Relaxed structures from a DFT study of Mn on Ga's site at the Ga core of the 30° Shockley partial in GaAs (F-43m)

They can include metastable forms and reference structures, such as a clean host or a free molecule. Learned potentials proposed many of the starting structures, and made any amorphous part.

The defect in the dipole's cell (As288Ga287Mn, charge -2, net moment 4 μB), relaxed in r2SCAN:
576
Lattice="21.4436 -19.6645 0.9696 20.3312 19.6645 -0.8532 0 0 16.0337" pbc="T T T"
As 12.494 9.402 -0.363
Ga 28.729 10.243 -0.282
As 17.194 6.129 -0.188
Ga 19.512 6.941 -0.151
Ga 26.461 6.945 -0.196
As 19.49 9.396 -0.166
As 26.432 9.395 -0.203
Ga 14.827 10.211 -0.239
Ga 21.808 10.213 -0.156
As 14.853 12.671 -0.214
As 21.917 2.853 -0.068
Ga 17.249 3.673 -0.123
Ga 24.22 3.674 -0.087
As 24.155 6.126 -0.145
As 21.813 12.667 -0.123
Ga 17.184 13.486 -0.138
Ga 24.127 13.491 -0.146
As 17.246 15.942 -0.056
As 24.159 15.944 -0.072
Ga 15.155 0.392 0.037
Ga 22.034 0.4 0.05
Ga 19.578 16.775 -0.022
As 12.893 -0.437 0.063
Ga 12.952 -2.89 0.262
Ga 26.869 -2.859 0.251
As 29.296 -6.938 0.404
As 31.655 -3.582 0.412
Ga 10.731 -6.25 0.469
Ga 31.622 -6.063 0.498
As 10.717 -3.845 0.471
As 8.399 -6.992 0.604
Ga 6.133 -2.871 0.738
Ga 34.042 -2.828 0.817
As 6.215 -0.409 0.93
Ga 3.958 0.42 0.972
As 34.229 -0.401 1.127
As 41.203 -0.426 1.101
Ga 38.924 0.411 1.149
As 4.227 2.875 1.207
Ga 6.595 3.664 1.286
As 6.642 6.132 1.375
Ga 34.505 3.787 1.487
As 34.547 6.219 1.528
Ga 8.987 6.921 1.548
Ga 11.327 10.249 1.614
As 11.416 2.793 1.672
As 32.231 3.017 1.706
As 13.687 6.121 1.715
Ga 29.911 7.008 1.676
As 29.894 9.443 1.697
Ga 13.729 3.657 1.786
As 27.625 6.139 1.8
Ga 16.012 6.939 1.801
As 16 9.399 1.78
As 22.964 9.391 1.845
Ga 18.325 10.212 1.835
Ga 25.274 10.21 1.809
As 25.269 12.657 1.841
As 9.514 -0.611 1.945
As 18.434 2.856 1.904
As 25.384 2.857 1.922
Ga 20.742 3.671 1.921
Ga 27.68 3.683 1.864
As 20.681 6.124 1.862
Ga 22.993 6.939 1.858
As 18.34 12.669 1.868
Ga 20.662 13.489 1.891
Ga 11.703 0.358 2.046
Ga 25.521 0.404 2.027
As 20.712 15.943 1.972
Ga 23.032 16.779 1.957
As 16.29 -0.418 2.076
As 23.222 -0.419 2.055
As 30.09 -0.42 2.117
Ga 18.578 0.404 2.051
As 18.732 -16.789 2.196
Ga 21.046 -15.96 2.171
As 21.109 -13.503 2.247
As 21.046 -3.684 2.188
Ga 16.401 -2.87 2.2
Ga 23.357 -2.871 2.195
Ga 16.516 -12.65 2.302
Ga 23.431 -12.687 2.262
As 16.513 -10.206 2.328
As 23.451 -10.23 2.288
Ga 18.82 -9.397 2.285
Ga 25.776 -9.42 2.336
As 25.764 -6.964 2.309
As 18.795 -6.948 2.267
Ga 14.158 -6.149 2.333
Ga 21.104 -6.135 2.255
As 14.111 -3.7 2.271
As 28.05 -3.694 2.294
Ga 30.373 -2.841 2.348
Mn 32.277 0.62 2.261
Ga 28.089 -6.147 2.381
As 30.449 -10.263 2.481
Ga 11.883 -9.437 2.453
As 11.87 -7.004 2.474
As 32.788 -6.939 2.537
Ga 9.556 -2.963 2.459
Ga 7.242 -6.185 2.628
Ga 35.131 -6.157 2.749
As 7.254 -3.752 2.694
As 35.184 -3.701 2.827
Ga 37.536 -2.891 2.925
Ga 7.535 0.383 2.928
As 2.823 -0.421 2.968
Ga 0.546 0.417 3.024
As 37.755 -0.432 3.127
Ga 35.472 0.386 3.143
As 7.789 2.83 3.296
As 35.623 2.865 3.433
Ga 10.166 3.585 3.6
As 10.163 6.074 3.585
Ga 33.38 7 3.552
As 12.495 9.404 3.646
Ga 31.076 3.861 3.682
As 31.048 6.275 3.687
Ga 12.491 6.927 3.693
Ga 28.739 10.235 3.725
As 14.933 2.846 3.832
As 17.192 6.125 3.821
Ga 26.465 6.954 3.809
As 19.491 9.394 3.842
As 26.435 9.402 3.804
Ga 14.826 10.218 3.772
As 14.846 12.682 3.798
As 21.916 2.853 3.937
As 28.834 2.869 3.863
Ga 17.248 3.668 3.887
Ga 24.217 3.672 3.919
As 24.16 6.126 3.861
Ga 19.511 6.939 3.858
Ga 21.809 10.212 3.853
As 21.818 12.667 3.884
Ga 17.179 13.49 3.874
Ga 24.133 13.491 3.862
As 24.175 15.945 3.934
Ga 22.054 0.402 4.047
Ga 28.869 0.392 4.048
As 17.233 15.947 3.96
Ga 19.565 16.777 3.989
As 12.808 -0.441 4.108
As 19.761 -0.417 4.059
As 26.599 -0.428 4.087
Ga 15.097 0.395 4.058
As 22.186 -16.785 4.168
Ga 17.587 -15.961 4.218
Ga 24.522 -15.961 4.186
As 17.574 -3.688 4.206
As 24.529 -3.696 4.225
Ga 19.873 -2.868 4.18
As 17.645 -13.502 4.29
As 24.587 -13.503 4.268
Ga 19.956 -12.684 4.26
Ga 26.924 -12.697 4.337
As 19.969 -10.227 4.287
Ga 15.35 -9.402 4.342
Ga 22.285 -9.413 4.289
As 15.327 -6.957 4.328
As 22.266 -6.959 4.269
Ga 17.629 -6.138 4.272
Ga 24.585 -6.149 4.298
Ga 12.944 -2.89 4.274
Ga 26.846 -2.873 4.26
As 13.05 -10.231 4.434
As 26.95 -10.232 4.354
As 29.292 -6.945 4.413
As 31.641 -3.607 4.418
Ga 29.285 -9.419 4.46
Ga 10.701 -6.169 4.48
Ga 31.623 -6.086 4.509
As 10.665 -3.726 4.485
As 8.396 -6.99 4.611
Ga 6.162 -2.894 4.741
Ga 34.01 -2.845 4.818
As 6.312 -0.432 4.896
Ga 32.096 0.669 4.907
Ga 4.031 0.412 4.961
As 41.143 -0.422 5.12
As 34.281 -0.402 5.157
Ga 38.852 0.415 5.177
As 4.243 2.872 5.21
Ga 6.603 3.669 5.287
As 6.646 6.135 5.378
Ga 34.508 3.746 5.462
As 34.532 6.187 5.531
As 32.207 2.997 5.643
Ga 8.991 6.92 5.556
Ga 11.328 10.248 5.625
As 11.397 2.796 5.68
As 13.683 6.114 5.726
Ga 29.902 7.019 5.718
As 29.892 9.451 5.722
Ga 13.723 3.647 5.8
Ga 27.664 3.693 5.847
As 27.616 6.146 5.811
Ga 16.009 6.935 5.809
As 16 9.395 5.785
Ga 18.326 10.209 5.842
Ga 25.274 10.207 5.82
As 18.438 2.855 5.912
As 25.372 2.857 5.933
Ga 20.746 3.67 5.931
As 20.683 6.123 5.87
Ga 22.994 6.938 5.864
As 22.964 9.39 5.853
As 18.344 12.666 5.872
As 25.267 12.654 5.853
Ga 20.665 13.488 5.896
As 30.168 -0.374 6.023
Ga 18.591 0.404 6.044
As 20.717 15.943 5.971
Ga 23.038 16.781 5.958
As 16.306 -0.421 6.059
As 23.182 -0.425 6.085
Ga 11.593 0.362 6.085
Ga 25.464 0.403 6.073
As 18.716 -16.787 6.21
Ga 21.037 -15.96 6.183
As 21.038 -3.69 6.2
Ga 16.404 -2.872 6.201
Ga 23.347 -2.876 6.208
As 21.105 -13.503 6.257
Ga 16.503 -12.667 6.307
Ga 23.428 -12.684 6.272
As 16.504 -10.219 6.337
As 23.451 -10.226 6.297
Ga 18.812 -9.406 6.295
Ga 25.778 -9.415 6.346
As 18.788 -6.955 6.279
As 25.772 -6.956 6.318
Ga 14.161 -6.151 6.337
Ga 21.098 -6.142 6.266
As 14.115 -3.703 6.274
As 28.063 -3.67 6.301
Ga 30.389 -2.81 6.343
Ga 11.882 -9.438 6.447
As 11.871 -7.005 6.449
Ga 28.099 -6.132 6.389
As 30.451 -10.265 6.49
As 32.787 -6.94 6.551
Ga 7.24 -6.192 6.641
Ga 9.541 -2.971 6.553
As 7.242 -3.759 6.722
Ga 35.123 -6.138 6.761
As 35.16 -3.672 6.849
Ga 37.516 -2.875 6.937
As 2.844 -0.418 6.942
As 9.576 -0.605 7.008
Ga 0.564 0.416 6.999
Ga 7.4 0.397 6.958
As 37.655 -0.412 7.159
Ga 35.349 0.454 7.263
As 7.767 2.833 7.305
As 35.588 2.904 7.464
Ga 10.158 3.575 7.617
As 10.159 6.067 7.597
Ga 33.375 6.987 7.561
Ga 31.072 3.737 7.696
As 31.067 6.186 7.685
Ga 12.488 6.924 7.702
As 12.495 9.402 7.654
Ga 28.728 10.243 7.738
As 14.942 2.843 7.84
As 17.196 6.127 7.828
Ga 26.459 6.947 7.824
As 26.431 9.396 7.815
Ga 14.827 10.216 7.774
As 14.851 12.68 7.796
As 28.803 2.888 7.863
Ga 17.252 3.672 7.895
Ga 24.217 3.674 7.933
As 24.154 6.126 7.873
Ga 19.514 6.94 7.866
As 19.492 9.395 7.85
Ga 21.809 10.211 7.861
As 21.815 12.666 7.893
Ga 17.184 13.489 7.874
Ga 24.128 13.49 7.871
As 24.161 15.942 7.943
Ga 28.963 0.445 7.986
As 21.915 2.852 7.951
As 17.243 15.946 7.951
Ga 19.576 16.777 7.988
As 12.895 -0.437 8.081
As 19.736 -0.419 8.078
As 26.675 -0.414 8.063
Ga 15.158 0.391 8.055
Ga 22.027 0.399 8.073
As 22.192 -16.786 8.17
Ga 17.573 -15.959 8.231
Ga 24.527 -15.962 8.188
As 17.564 -3.688 8.217
As 24.536 -3.689 8.232
Ga 19.865 -2.87 8.191
As 17.636 -13.502 8.3
As 24.59 -13.503 8.272
Ga 19.95 -12.684 8.269
Ga 26.927 -12.7 8.345
As 19.969 -10.228 8.296
Ga 22.285 -9.412 8.298
As 15.317 -6.962 8.339
As 22.27 -6.957 8.277
Ga 17.621 -6.14 8.282
Ga 24.589 -6.144 8.305
Ga 12.953 -2.891 8.28
Ga 26.853 -2.863 8.268
As 13.037 -10.234 8.441
As 26.952 -10.234 8.362
Ga 15.341 -9.41 8.351
As 29.292 -6.94 8.422
As 31.637 -3.592 8.427
Ga 29.285 -9.415 8.467
Ga 10.732 -6.251 8.487
Ga 31.62 -6.074 8.516
As 10.718 -3.845 8.489
As 8.399 -6.992 8.622
Ga 6.134 -2.871 8.754
Ga 33.995 -2.804 8.86
As 6.217 -0.409 8.944
Ga 3.961 0.42 8.983
As 41.182 -0.422 9.103
Ga 38.895 0.414 9.145
As 4.229 2.875 9.223
As 34.14 -0.358 9.256
Ga 6.597 3.665 9.302
As 6.643 6.133 9.391
Ga 34.485 3.75 9.515
As 34.528 6.189 9.549
Ga 8.988 6.922 9.565
Ga 11.329 10.25 9.632
As 11.416 2.793 9.69
As 32.186 2.997 9.705
As 13.687 6.121 9.732
Ga 29.909 7.004 9.699
As 29.895 9.44 9.716
Ga 13.729 3.657 9.804
As 27.623 6.139 9.821
Ga 16.013 6.939 9.815
As 16.001 9.398 9.791
Ga 18.326 10.213 9.85
Ga 25.274 10.209 9.829
As 18.436 2.855 9.923
As 25.382 2.856 9.944
Ga 20.745 3.67 9.942
Ga 27.677 3.685 9.892
As 20.682 6.124 9.881
Ga 22.993 6.939 9.878
As 22.964 9.391 9.863
As 18.341 12.669 9.88
As 25.269 12.657 9.859
Ga 20.663 13.489 9.905
As 9.514 -0.611 9.962
As 30.034 -0.409 10.021
As 20.712 15.944 9.981
Ga 23.033 16.779 9.97
As 16.291 -0.419 10.096
As 23.217 -0.421 10.081
Ga 11.703 0.358 10.062
Ga 18.58 0.404 10.073
Ga 25.513 0.403 10.059
As 18.722 -16.789 10.21
Ga 21.04 -15.96 10.184
As 21.043 -3.687 10.207
Ga 16.401 -2.87 10.218
Ga 23.353 -2.873 10.216
As 21.106 -13.504 10.263
Ga 16.5 -12.668 10.321
Ga 23.429 -12.687 10.278
As 16.504 -10.219 10.345
As 23.451 -10.229 10.305
Ga 18.813 -9.405 10.303
As 18.791 -6.954 10.285
As 25.767 -6.959 10.326
Ga 21.101 -6.139 10.273
As 14.111 -3.701 10.289
As 28.049 -3.682 10.312
Ga 25.777 -9.417 10.353
Ga 14.158 -6.15 10.351
Ga 28.092 -6.139 10.4
Ga 30.369 -2.825 10.356
Ga 32.166 0.656 10.407
As 30.45 -10.262 10.498
Ga 11.883 -9.441 10.471
As 11.87 -7.007 10.491
Ga 9.555 -2.963 10.476
As 32.792 -6.937 10.554
Ga 7.242 -6.185 10.645
As 7.254 -3.751 10.712
Ga 35.134 -6.151 10.761
As 35.19 -3.692 10.838
Ga 37.546 -2.89 10.938
Ga 7.535 0.383 10.944
As 2.824 -0.42 10.974
Ga 0.548 0.419 11.023
As 37.782 -0.436 11.141
Ga 35.503 0.369 11.217
As 7.789 2.83 11.312
As 35.618 2.855 11.463
Ga 10.166 3.585 11.617
As 10.164 6.074 11.601
Ga 33.383 6.997 11.576
Ga 31.089 3.851 11.728
As 31.054 6.265 11.704
Ga 12.491 6.927 11.709
As 12.495 9.404 11.663
Ga 28.739 10.234 11.743
As 14.932 2.846 11.849
As 17.191 6.126 11.837
Ga 26.467 6.951 11.832
As 26.436 9.401 11.823
Ga 14.828 10.214 11.783
As 14.852 12.675 11.805
As 28.847 2.863 11.882
Ga 17.248 3.669 11.905
Ga 24.223 3.671 11.943
As 24.162 6.125 11.881
Ga 19.51 6.94 11.875
As 19.49 9.395 11.858
Ga 21.808 10.214 11.87
As 21.816 12.669 11.9
Ga 17.183 13.486 11.888
Ga 24.132 13.493 11.878
As 21.921 2.853 11.959
As 17.242 15.942 11.971
As 24.172 15.947 11.95
Ga 19.572 16.775 12.001
As 12.807 -0.441 12.125
As 19.767 -0.416 12.082
As 26.638 -0.421 12.102
Ga 15.095 0.395 12.076
Ga 22.062 0.402 12.077
Ga 28.923 0.384 12.054
As 22.185 -16.784 12.179
Ga 17.579 -15.962 12.235
Ga 24.521 -15.959 12.199
As 17.574 -3.688 12.224
As 24.534 -3.692 12.243
Ga 19.874 -2.868 12.199
As 17.642 -13.504 12.307
As 24.589 -13.501 12.283
Ga 19.954 -12.684 12.276
As 19.969 -10.227 12.304
Ga 22.286 -9.412 12.306
As 15.327 -6.958 12.345
As 22.269 -6.957 12.286
Ga 17.629 -6.138 12.289
Ga 24.588 -6.145 12.315
Ga 12.943 -2.889 12.291
Ga 26.852 -2.867 12.285
Ga 26.926 -12.694 12.353
As 26.953 -10.228 12.37
Ga 15.35 -9.404 12.36
As 29.299 -6.936 12.429
As 31.659 -3.584 12.428
As 13.051 -10.235 12.451
Ga 29.288 -9.412 12.476
Ga 10.7 -6.168 12.497
Ga 31.63 -6.069 12.521
As 10.664 -3.725 12.502
As 8.395 -6.99 12.629
Ga 6.16 -2.893 12.757
Ga 34.046 -2.847 12.85
As 6.308 -0.431 12.911
Ga 32.266 0.651 12.898
Ga 4.026 0.414 12.974
As 41.176 -0.425 13.128
Ga 38.899 0.416 13.181
As 4.241 2.873 13.225
As 34.399 -0.433 13.252
Ga 6.602 3.67 13.303
As 6.646 6.135 13.394
Ga 34.52 3.751 13.494
As 34.542 6.191 13.554
Ga 8.99 6.921 13.572
Ga 11.327 10.252 13.64
As 11.395 2.796 13.696
As 32.237 2.978 13.675
As 13.682 6.115 13.742
Ga 29.908 7.015 13.736
As 29.894 9.448 13.737
Ga 13.721 3.647 13.816
As 27.624 6.138 13.831
Ga 16.008 6.936 13.825
As 15.999 9.395 13.801
Ga 25.273 10.208 13.837
As 18.438 2.857 13.929
Ga 20.745 3.671 13.948
Ga 27.687 3.681 13.876
As 20.682 6.125 13.887
Ga 22.994 6.939 13.882
As 22.963 9.391 13.87
Ga 18.325 10.209 13.859
As 18.343 12.666 13.89
As 25.266 12.655 13.87
Ga 20.664 13.489 13.913
As 30.266 -0.346 14.022
As 25.388 2.856 13.955
As 20.716 15.944 13.99
Ga 23.036 16.781 13.976
As 16.305 -0.42 14.076
As 23.216 -0.42 14.107
Ga 11.591 0.362 14.101
Ga 18.59 0.405 14.062
Ga 25.512 0.403 14.101
As 18.723 -16.784 14.222
Ga 21.04 -15.957 14.196
As 21.044 -3.685 14.218
Ga 16.404 -2.871 14.218
Ga 23.354 -2.871 14.226
As 21.109 -13.5 14.272
Ga 16.509 -12.662 14.327
Ga 23.431 -12.681 14.288
As 23.455 -10.223 14.313
Ga 18.816 -9.402 14.313
As 18.792 -6.951 14.296
As 25.779 -6.949 14.334
Ga 21.102 -6.137 14.283
As 14.115 -3.703 14.29
As 28.083 -3.658 14.317
As 16.508 -10.214 14.354
Ga 25.782 -9.41 14.362
Ga 14.161 -6.15 14.353
Ga 28.107 -6.121 14.405
Ga 30.413 -2.785 14.359
As 30.451 -10.264 14.506
Ga 11.883 -9.436 14.463
As 11.871 -7.004 14.465
As 32.789 -6.935 14.565
Ga 9.539 -2.971 14.569
Ga 7.239 -6.191 14.657
As 7.24 -3.758 14.738
Ga 35.135 -6.165 14.774
As 35.191 -3.713 14.857
Ga 37.537 -2.885 14.953
As 9.572 -0.604 15.024
As 2.848 -0.418 14.961
Ga 0.571 0.418 15.021
Ga 7.395 0.397 14.975
As 37.762 -0.427 15.172
Ga 35.493 0.437 15.278
As 7.764 2.833 15.321
As 35.615 2.899 15.485
Ga 10.156 3.575 15.634
As 10.158 6.067 15.613
Ga 33.382 6.999 15.577
Ga 31.111 3.741 15.73
As 31.078 6.191 15.701
Ga 12.486 6.924 15.718
As 14.94 2.844 15.857
As 28.84 2.88 15.89
Ga 29.071 0.435 16.036
As 19.741 -0.416 16.091
As 26.746 -0.405 16.093
As 22.192 -16.784 16.186
Ga 17.587 -15.953 16.249
Ga 24.527 -15.961 16.205
As 17.566 -3.685 16.233
As 24.547 -3.682 16.247
Ga 19.867 -2.868 16.207
As 17.648 -13.495 16.317
As 24.591 -13.502 16.289
Ga 19.959 -12.679 16.285
As 19.975 -10.223 16.312
Ga 22.29 -9.407 16.314
As 22.276 -6.952 16.293
Ga 17.623 -6.136 16.298
Ga 24.596 -6.138 16.321
Ga 26.928 -12.699 16.361
As 26.953 -10.233 16.379
Ga 15.345 -9.404 16.368
As 15.32 -6.957 16.355
As 13.04 -10.224 16.457
Ga 29.286 -9.413 16.483
